Relaxed structures from a DFT study of Al(NMe2)3 adsorbed on fluorinated monoclinic HfO2(-111), with 18.3 F per nm²

They can include metastable forms and reference structures, such as a clean host or a free molecule. Learned potentials proposed many of the starting structures, and made any amorphous part.

A slab (AlC6F48H18Hf36N3O48), relaxed in r2SCAN+rVV10 with the first 48 atoms held:
160
Lattice="11.8704 0 0 -4.9449 11.0328 0 0 0 35" pbc="T T F"
F 9.338 1.95 5.002
F 3.736 5.632 5
F -1.868 9.308 5
F 0.893 5.012 5.549
F 6.496 1.331 5.55
F 7.156 8.689 5.55
F 2.478 2.905 5.79
F 8.741 6.584 5.793
F 3.136 10.257 5.793
F -0.059 2.375 5.91
F 6.208 6.051 5.912
F 0.603 9.726 5.913
F 7.902 3.656 6.112
F 2.297 7.333 6.113
F -3.308 11.009 6.113
F 10.588 0.273 6.436
F 4.982 3.952 6.436
F -0.624 7.63 6.437
O 4.238 0.622 6.831
Hf 9.644 2.478 6.787
O -1.368 4.301 6.831
Hf 4.039 6.155 6.787
O 4.898 7.978 6.832
Hf -1.566 9.832 6.787
Hf 6.326 0.195 7.047
Hf 0.721 3.875 7.045
Hf 6.986 7.552 7.046
Hf 3.796 2.488 7.232
Hf -1.809 6.166 7.234
Hf 4.457 9.844 7.234
F 8.348 0.873 7.5
F 2.743 4.551 7.499
F -2.862 8.229 7.502
Hf 0.484 0.349 7.714
Hf 6.749 4.027 7.713
Hf 1.143 7.705 7.713
F 1.806 2.053 7.871
O 5.873 2.157 7.941
F 8.072 5.729 7.873
O 0.267 5.835 7.941
F 2.467 9.407 7.875
O 6.533 9.512 7.942
O -0.677 2.062 8.205
O 5.588 5.74 8.205
O -0.017 9.419 8.206
O 8.494 3.226 8.455
O 2.889 6.904 8.455
O -2.716 10.583 8.455
O 3.801 2.904 9.194
O -1.788 6.572 9.175
O 4.48 10.286 9.16
O 6.594 0.22 9.501
O 1.025 3.879 9.542
O 7.262 7.564 9.478
O 0.216 0.259 9.823
O 6.474 3.936 9.821
O 0.876 7.587 9.817
Hf 5.482 1.999 10.147
Hf -0.098 5.646 10.115
Hf 6.145 9.337 10.103
O 4.85 7.777 10.223
O 4.209 0.413 10.291
Hf -0.271 2.326 10.339
O -1.392 4.104 10.272
Hf 5.974 6.001 10.289
Hf 0.366 9.669 10.264
O 9.651 1.696 10.547
Hf 8.539 3.479 10.507
O 4.027 5.359 10.539
Hf 2.938 7.14 10.486
O -1.596 9.037 10.488
Hf -2.685 10.826 10.498
Hf 8.368 0.139 10.698
Hf -2.844 7.476 10.702
Hf 2.797 3.752 10.803
O 2.418 9.204 10.941
O 8.031 5.535 10.969
O 1.773 1.821 11.061
O 7.27 1.935 11.349
O -3.987 9.251 11.34
O 1.653 5.565 11.419
O 5.052 10.17 11.641
O 4.418 2.823 11.71
O -1.123 6.571 11.654
O 6.07 6.42 12.318
O 0.35 9.795 12.318
O -0.204 2.662 12.379
O 8.881 3.762 12.616
O 3.226 7.389 12.597
O -2.357 10.949 12.588
O 2.991 10.974 12.798
O -3.21 7.321 12.852
F 0.038 0.077 12.968
O 2.358 3.565 13.012
F 6.416 3.805 12.957
Hf 7.738 5.486 13.049
Hf 2.131 9.121 13.014
Hf 1.462 1.695 13.161
F 5.608 1.15 13.303
F 0.841 7.363 13.263
F -0.13 5.018 13.481
F 6.133 8.727 13.463
O 4.102 5.224 13.579
Hf 2.082 5.565 13.557
Hf -1.215 7.025 13.648
Hf -3.642 9.346 13.58
Hf 4.979 10.683 13.64
O 9.687 1.589 13.702
Hf 7.605 1.945 13.655
Hf 4.515 3.301 13.838
Hf 4.874 7.044 14.045
O -1.639 8.921 13.99
Hf -0.693 10.676 13.982
Hf -1.409 3.394 14.098
F 3.359 1.613 14.211
F 3.821 9.105 14.35
F -2.406 5.486 14.373
F 0.338 2.325 14.741
F 6.573 5.793 14.672
F 1.081 9.65 14.661
F -3.293 10.998 14.759
F 8.466 3.341 14.942
F 2.857 6.869 14.942
F 6.109 2.685 14.994
F 7.806 0.688 15.136
F 7.957 8.343 15.183
F 1.439 4.774 15.333
F 5.946 10.557 15.291
F -0.39 6.828 15.368
F 3.808 3.671 15.572
F 5.204 7.485 15.845
F -0.66 10.964 15.848
H 10.671 1.58 16.319
N -1.101 3.745 16.304
H 0.603 0.908 16.831
H 8.888 4.65 16.771
H -1.594 5.775 16.779
H 9.235 2.404 16.949
C 10.323 2.436 16.895
Al 0.782 4.085 16.917
H 1.498 7.066 16.86
C -1.926 4.772 17.016
H 2.292 0.65 17.226
C 1.39 1.204 17.517
N 1.637 2.63 17.512
H 10.726 2.321 17.905
H 3.698 2.375 17.911
C 1.182 6.854 17.877
H -1.814 4.633 18.094
N 0.903 5.45 18.063
H 0.306 7.488 18.094
C 2.824 2.901 18.317
H 3.05 3.967 18.34
H 1.111 0.848 18.522
H 1.989 7.183 18.549
H 2.686 2.561 19.355
C 0.618 5.165 19.455
H 0.443 4.095 19.61
H -0.272 5.708 19.816
H 1.454 5.455 20.108

A slab (AlC6F48H18Hf36N3O48), relaxed in r2SCAN+rVV10 with the first 48 atoms held:
160
Lattice="11.8704 0 0 -4.9449 11.0328 0 0 0 35" pbc="T T F"
F 9.338 1.95 5.002
F 3.736 5.632 5
F -1.868 9.308 5
F 0.893 5.012 5.549
F 6.496 1.331 5.55
F 7.156 8.689 5.55
F 2.478 2.905 5.79
F 8.741 6.584 5.793
F 3.136 10.257 5.793
F -0.059 2.375 5.91
F 6.208 6.051 5.912
F 0.603 9.726 5.913
F 7.902 3.656 6.112
F 2.297 7.333 6.113
F -3.308 11.009 6.113
F 10.588 0.273 6.436
F 4.982 3.952 6.436
F -0.624 7.63 6.437
O 4.238 0.622 6.831
Hf 9.644 2.478 6.787
O -1.368 4.301 6.831
Hf 4.039 6.155 6.787
O 4.898 7.978 6.832
Hf -1.566 9.832 6.787
Hf 6.326 0.195 7.047
Hf 0.721 3.875 7.045
Hf 6.986 7.552 7.046
Hf 3.796 2.488 7.232
Hf -1.809 6.166 7.234
Hf 4.457 9.844 7.234
F 8.348 0.873 7.5
F 2.743 4.551 7.499
F -2.862 8.229 7.502
Hf 0.484 0.349 7.714
Hf 6.749 4.027 7.713
Hf 1.143 7.705 7.713
F 1.806 2.053 7.871
O 5.873 2.157 7.941
F 8.072 5.729 7.873
O 0.267 5.835 7.941
F 2.467 9.407 7.875
O 6.533 9.512 7.942
O -0.677 2.062 8.205
O 5.588 5.74 8.205
O -0.017 9.419 8.206
O 8.494 3.226 8.455
O 2.889 6.904 8.455
O -2.716 10.583 8.455
O 3.825 2.952 9.168
O -1.771 6.612 9.175
O 4.491 10.302 9.194
O 6.628 0.221 9.527
O 0.993 3.89 9.511
O 7.291 7.578 9.508
O 0.222 0.247 9.777
O 6.488 3.924 9.764
O 0.875 7.628 9.822
Hf 5.475 1.99 10.12
Hf -0.119 5.654 10.136
O 4.849 7.766 10.11
Hf 6.169 9.306 10.125
O 4.187 0.418 10.205
O -1.437 4.092 10.183
Hf -0.312 2.312 10.338
Hf 5.963 5.987 10.321
Hf 0.376 9.696 10.312
Hf 8.52 3.508 10.469
Hf 2.928 7.181 10.469
Hf -2.693 10.846 10.489
O 9.624 1.691 10.641
O 4.036 5.38 10.591
O -1.562 9.07 10.564
Hf 8.375 0.085 10.736
Hf 2.761 3.811 10.717
Hf -2.819 7.48 10.716
O 1.769 1.894 10.966
O 8.048 5.547 10.953
O 2.438 9.212 11.01
O 1.647 5.622 11.348
O 7.235 1.95 11.383
O -3.953 9.298 11.399
O 4.36 2.709 11.658
O -1.166 6.471 11.695
O 5.059 10.015 11.722
F 6.054 4.448 12.141
F -0.147 0.673 12.2
O -0.154 3.073 12.323
O 6.147 6.821 12.284
O 0.601 10.227 12.329
O 3.31 7.407 12.541
O 2.481 0.035 12.636
O 8.777 3.724 12.654
O -3.198 7.321 12.811
O 8.117 0.029 12.942
O 2.468 3.731 12.895
Hf 1.464 1.861 13.002
Hf 7.658 5.527 13.016
F 0.798 7.513 13.015
Hf 2.214 9.152 13.116
O -1.314 9.006 13.438
Hf 7.787 2.037 13.463
Hf 2.114 5.765 13.547
F 5.697 1.509 13.58
Hf 4.526 3.455 13.631
Hf -3.327 9.347 13.577
Hf 5.326 10.803 13.609
O 9.859 1.68 13.748
F -0.012 5.219 13.699
Hf -1.227 7.088 13.729
O 4.141 5.399 13.842
Hf 4.963 7.207 13.941
F 6.474 8.9 13.926
Hf -0.585 10.845 14.042
F 3.274 1.743 14.13
Hf -1.258 3.52 14.068
F 6.619 3.682 14.164
F 4.106 9.181 14.159
F 0.416 0.046 14.286
F -2.389 5.408 14.33
F 0.54 2.592 14.636
F 6.728 6.181 14.658
F 2.533 7.447 14.742
F 1.084 9.667 14.701
F 8.684 3.243 15.101
F -2.906 7.973 15.057
F -2.364 10.451 15.091
F 7.671 1.219 15.324
F 1.886 4.944 15.258
F -0.303 7.069 15.411
F 4.512 3.288 15.525
F 4.805 0.408 15.79
F 5.029 7.43 15.841
N 9.906 0.018 15.997
H 2.951 10.259 16.138
Al 9.182 1.829 16.39
N -1.195 3.203 16.357
H 0.125 0.243 16.457
H 4.234 9.14 16.629
C 3.91 10.177 16.635
H 9.148 4.712 16.665
H 6.406 9.648 16.701
H 0.56 2.035 16.764
C 6.183 10.718 16.784
H 0.773 3.771 16.94
H -1.045 5.271 16.872
C -1.737 4.438 17.026
C 0.074 2.946 17.086
H 6.354 1.983 17.165
H 3.763 10.49 17.673
H 6.017 10.927 17.847
N 8.323 2.014 17.939
C 6.884 1.926 18.114
H -1.823 4.261 18.1
H -0.133 2.862 18.156
H 6.586 0.985 18.602
H 6.521 2.748 18.747
H 10.082 2.037 19.104
C 8.995 2.009 19.218
H 8.756 1.107 19.806
H 8.707 2.873 19.837

A slab (AlC6F48H18Hf36N3O48), relaxed in r2SCAN+rVV10 with the first 48 atoms held:
160
Lattice="11.8704 0 0 -4.9449 11.0328 0 0 0 35" pbc="T T F"
F 9.338 1.95 5.002
F 3.736 5.632 5
F -1.868 9.308 5
F 0.893 5.012 5.549
F 6.496 1.331 5.55
F 7.156 8.689 5.55
F 2.478 2.905 5.79
F 8.741 6.584 5.793
F 3.136 10.257 5.793
F -0.059 2.375 5.91
F 6.208 6.051 5.912
F 0.603 9.726 5.913
F 7.902 3.656 6.112
F 2.297 7.333 6.113
F -3.308 11.009 6.113
F 10.588 0.273 6.436
F 4.982 3.952 6.436
F -0.624 7.63 6.437
O 4.238 0.622 6.831
Hf 9.644 2.478 6.787
O -1.368 4.301 6.831
Hf 4.039 6.155 6.787
O 4.898 7.978 6.832
Hf -1.566 9.832 6.787
Hf 6.326 0.195 7.047
Hf 0.721 3.875 7.045
Hf 6.986 7.552 7.046
Hf 3.796 2.488 7.232
Hf -1.809 6.166 7.234
Hf 4.457 9.844 7.234
F 8.348 0.873 7.5
F 2.743 4.551 7.499
F -2.862 8.229 7.502
Hf 0.484 0.349 7.714
Hf 6.749 4.027 7.713
Hf 1.143 7.705 7.713
F 1.806 2.053 7.871
O 5.873 2.157 7.941
F 8.072 5.729 7.873
O 0.267 5.835 7.941
F 2.467 9.407 7.875
O 6.533 9.512 7.942
O -0.677 2.062 8.205
O 5.588 5.74 8.205
O -0.017 9.419 8.206
O 8.494 3.226 8.455
O 2.889 6.904 8.455
O -2.716 10.583 8.455
O 3.807 2.895 9.168
O -1.802 6.6 9.173
O 4.477 10.246 9.189
O 6.589 0.183 9.534
O 0.99 3.889 9.472
O 7.26 7.541 9.515
O 0.208 0.242 9.823
O 6.475 3.911 9.813
O 0.875 7.616 9.817
Hf 5.502 1.94 10.081
Hf -0.124 5.663 10.095
Hf 6.147 9.32 10.098
O -1.405 4.102 10.237
O 4.192 0.413 10.305
Hf -0.322 2.317 10.285
Hf 5.974 5.964 10.297
O 4.87 7.739 10.293
Hf 0.389 9.669 10.328
O 9.629 1.684 10.381
Hf 8.546 3.443 10.469
O 4.011 5.353 10.524
Hf 2.922 7.163 10.505
Hf -2.691 10.809 10.508
O -1.577 9.032 10.554
Hf 2.737 3.802 10.679
Hf -2.861 7.469 10.751
Hf 8.411 0.111 10.865
O 1.732 1.869 10.984
O 8.038 5.481 11.014
O 2.403 9.163 11.116
O 1.621 5.587 11.339
O 7.205 1.891 11.357
O -3.956 9.258 11.362
O 4.429 2.862 11.635
O -1.205 6.483 11.65
O 5.049 10.082 11.666
O -0.317 2.623 12.38
O 6 6.12 12.361
O 0.386 9.956 12.406
O 2.611 0.09 12.615
O 8.934 3.583 12.579
O 3.286 7.256 12.648
O 2.381 3.652 12.842
F 0.125 0.136 12.866
O 8.588 7.252 12.892
Hf 1.426 1.807 13.045
F 0.706 7.38 12.984
F 6.389 3.678 13.141
Hf 7.763 5.338 13.093
Hf 2.091 9.004 13.244
O 2.885 10.828 13.249
F 6.239 8.508 13.314
F 5.472 1.328 13.433
Hf 7.787 1.874 13.42
F -0.066 5.005 13.525
Hf 4.385 3.28 13.571
Hf 2.003 5.644 13.597
Hf -1.259 6.99 13.63
Hf 5.012 10.749 13.552
Hf -3.709 9.308 13.743
O -1.638 8.907 13.809
O 4.029 5.178 14.006
Hf 4.936 6.996 13.985
Hf -0.779 10.706 13.96
Hf -1.413 3.322 14.166
O 9.657 1.514 14.394
F 3.14 1.854 14.362
F -2.365 5.42 14.351
F 4.067 9.025 14.355
F 0.412 2.302 14.734
F 6.703 5.959 14.704
F 8.184 3.538 14.793
F 2.288 7.335 14.798
F 0.842 9.6 14.8
F 6.539 10.264 14.926
F -2.781 10.715 14.976
F 1.783 4.716 15.261
F -0.363 6.886 15.326
F 8.118 8.173 15.279
F 7.133 1.261 15.36
F 5.249 2.895 15.426
F 4.566 0.522 15.825
F 4.85 7.093 15.89
F -1.22 3.811 15.995
Al 5.894 1.499 16.616
H 6.012 4.753 16.562
H 4.117 4.185 16.864
H 2.951 9.851 16.895
H 7.68 4.591 17.062
H 8.507 0.421 17.339
C 6.648 4.482 17.39
H 0.592 9.279 17.439
C 2.857 10.67 17.631
N 6.452 0.154 17.729
N 6.49 3.069 17.776
C 4.022 3.73 17.84
H 3.041 3.259 17.89
N 5.007 2.653 18.064
C 0.597 10.134 18.135
H 6.464 5.148 18.237
H -0.431 10.501 18.198
H 8.412 3.012 18.495
H 4.087 4.499 18.613
H 3.203 10.259 18.593
C 7.418 2.801 18.889
H 0.864 9.732 19.127
H 7.37 1.755 19.171
C 4.802 2.126 19.422
H 3.769 1.781 19.459
H 5.456 1.279 19.594
H 7.23 3.464 19.737
H 4.937 2.903 20.178

A slab (F48Hf36O48), relaxed in r2SCAN+rVV10 with the first 48 atoms held:
132
Lattice="11.8704 0 0 -4.9449 11.0328 0 0 0 28" pbc="T T F"
F 9.338 1.95 5.002
F 3.736 5.632 5
F -1.868 9.308 5
F 6.496 1.331 5.55
F 0.893 5.012 5.549
F 7.156 8.689 5.55
F 2.478 2.905 5.79
F 8.741 6.584 5.793
F 3.136 10.257 5.793
F -0.059 2.375 5.91
F 6.208 6.051 5.912
F 0.603 9.726 5.913
F 7.902 3.656 6.112
F 2.297 7.333 6.113
F -3.308 11.009 6.113
F 10.588 0.273 6.436
F 4.982 3.952 6.436
F -0.624 7.63 6.437
O 4.238 0.622 6.831
Hf 9.644 2.478 6.787
O -1.368 4.301 6.831
Hf 4.039 6.155 6.787
O 4.898 7.978 6.832
Hf -1.566 9.832 6.787
Hf 6.326 0.195 7.047
Hf 0.721 3.875 7.045
Hf 6.986 7.552 7.046
Hf 3.796 2.488 7.232
Hf -1.809 6.166 7.234
Hf 4.457 9.844 7.234
F 8.348 0.873 7.5
F 2.743 4.551 7.499
F -2.862 8.229 7.502
Hf 0.484 0.349 7.714
Hf 6.749 4.027 7.713
Hf 1.143 7.705 7.713
F 1.806 2.053 7.871
O 5.873 2.157 7.941
F 8.072 5.729 7.873
O 0.267 5.835 7.941
F 2.467 9.407 7.875
O 6.533 9.512 7.942
O -0.677 2.062 8.205
O 5.588 5.74 8.205
O -0.017 9.419 8.206
O 8.494 3.226 8.455
O 2.889 6.904 8.455
O -2.716 10.583 8.455
O 3.815 2.928 9.186
O -1.791 6.596 9.183
O 4.49 10.283 9.168
O 6.626 0.233 9.516
O 1.011 3.876 9.518
O 7.269 7.563 9.507
O 0.218 0.263 9.818
O 6.489 3.934 9.785
O 0.866 7.599 9.817
Hf 5.494 1.985 10.124
Hf -0.108 5.665 10.131
Hf 6.142 9.319 10.127
O 4.205 0.406 10.185
O 4.839 7.76 10.167
Hf -0.271 2.322 10.278
O -1.412 4.116 10.285
Hf 5.965 5.997 10.344
Hf 0.375 9.681 10.266
O 9.643 1.722 10.506
Hf 8.514 3.505 10.481
Hf 2.928 7.148 10.492
Hf -2.674 10.836 10.493
O 4.038 5.343 10.623
O -1.568 9.044 10.555
Hf 8.399 0.132 10.707
Hf -2.847 7.48 10.737
Hf 2.773 3.749 10.778
O 2.414 9.198 10.945
O 8.029 5.562 11.01
O 1.773 1.824 11.058
O 7.273 1.965 11.399
O 1.637 5.582 11.384
O -3.963 9.274 11.356
O 4.392 2.664 11.687
O -1.153 6.542 11.691
O 5.063 10.141 11.669
O -0.077 2.84 12.284
F 6.113 4.287 12.306
O 6.086 6.705 12.335
O 0.436 10.023 12.312
O 3.25 7.42 12.581
O -2.314 11.016 12.588
O 8.772 3.755 12.661
O 3.002 10.995 12.779
F 0.093 0.18 12.907
O -3.216 7.354 12.922
O 2.486 3.646 12.955
Hf 2.151 9.153 13.031
Hf 7.624 5.545 13.09
Hf 1.531 1.76 13.175
F 0.791 7.466 13.229
O 9.834 1.629 13.255
F -0.064 5.125 13.532
Hf 7.848 1.967 13.574
Hf 2.107 5.651 13.605
F 6.211 8.9 13.633
Hf -3.571 9.44 13.58
F 5.79 1.4 13.732
Hf 4.629 3.43 13.659
Hf -1.243 7.066 13.7
Hf 5.031 10.759 13.702
Hf -1.313 3.449 13.775
O 4.141 5.33 13.836
O -1.556 9.007 13.92
Hf -0.634 10.786 13.974
F 3.421 1.721 14.127
Hf 4.867 7.194 14.087
F -2.404 5.413 14.337
F 3.853 9.172 14.333
F 6.793 3.578 14.361
F 1.652 0.149 14.731
F 0.255 2.472 14.713
F 6.621 6.111 14.723
F 1.134 9.778 14.669
F 2.733 7.12 14.899
F 8.331 0.641 15.022
F 9.137 3.021 15.137
F 1.708 4.76 15.234
F -3.753 8.54 15.249
F 6.025 10.864 15.317
F -0.488 6.833 15.435
F 4.589 3.263 15.549
F -0.73 10.968 15.844
F 5.108 7.63 15.903
